Relaxed crystal structures

Y2Si2O7 (P21/c), relaxed in r2SCAN:
{"group": "P2_1/c", "cell": {"a": 5.36, "b": 8.343, "c": 14.242, "beta": 115.9}, "sites": [["Y", "4e", 0.0067, 0.1898, 0.2583], ["Y", "4e", 0.3394, 0.0955, 0.5905], ["Si", "4e", 0.3345, 0.7534, 0.0206], ["Si", "4e", 0.3873, 0.4927, 0.6791], ["O", "4e", 0.0914, 0.6482, 0.0281], ["O", "4e", 0.3172, 0.7645, 0.9051], ["O", "4e", 0.2193, 0.5869, 0.7341], ["O", "4e", 0.2845, -0.0008, 0.7372], ["O", "4e", 0.2662, 0.1871, 0.1674], ["O", "4e", 0.3504, 0.57, 0.5697], ["O", "4e", 0.3862, 0.1419, 0.4152]]}

Sc2Si2O7 (P-1), relaxed in r2SCAN:
{"group": "P-1", "cell": {"a": 5.101, "b": 8.033, "c": 14.292, "alpha": 88.71, "beta": 118.56, "gamma": 93.75}, "sites": [["Sc", "2i", 0.9964, 0.2228, 0.245], ["Sc", "2i", 0.0261, 0.6802, 0.2546], ["Sc", "2i", 0.3178, 0.0788, 0.6102], ["Sc", "2i", 0.676, 0.5831, 0.8987], ["Si", "2i", 0.3638, 0.7497, 0.0256], ["Si", "2i", 0.6389, 0.2468, 0.4772], ["Si", "2i", 0.3596, 0.4898, 0.6683], ["Si", "2i", 0.6317, 0.9893, 0.8321], ["O", "2i", 0.0872, 0.6408, 0.0268], ["O", "2i", 0.9033, 0.1354, 0.4866], ["O", "2i", 0.369, 0.7317, 0.9135], ["O", "2i", 0.6146, 0.2466, 0.5863], ["O", "2i", 0.1964, 0.5868, 0.7228], ["O", "2i", 0.7696, 0.1196, 0.7765], ["O", "2i", 0.2795, 0.9629, 0.74], ["O", "2i", 0.7189, 0.5095, 0.7574], ["O", "2i", 0.2081, 0.1845, 0.1524], ["O", "2i", 0.7725, 0.6994, 0.3341], ["O", "2i", 0.3151, 0.562, 0.5558], ["O", "2i", 0.6427, 0.0605, 0.9395], ["O", "2i", 0.3512, 0.1489, 0.3805], ["O", "2i", 0.6385, 0.6433, 0.1128]]}
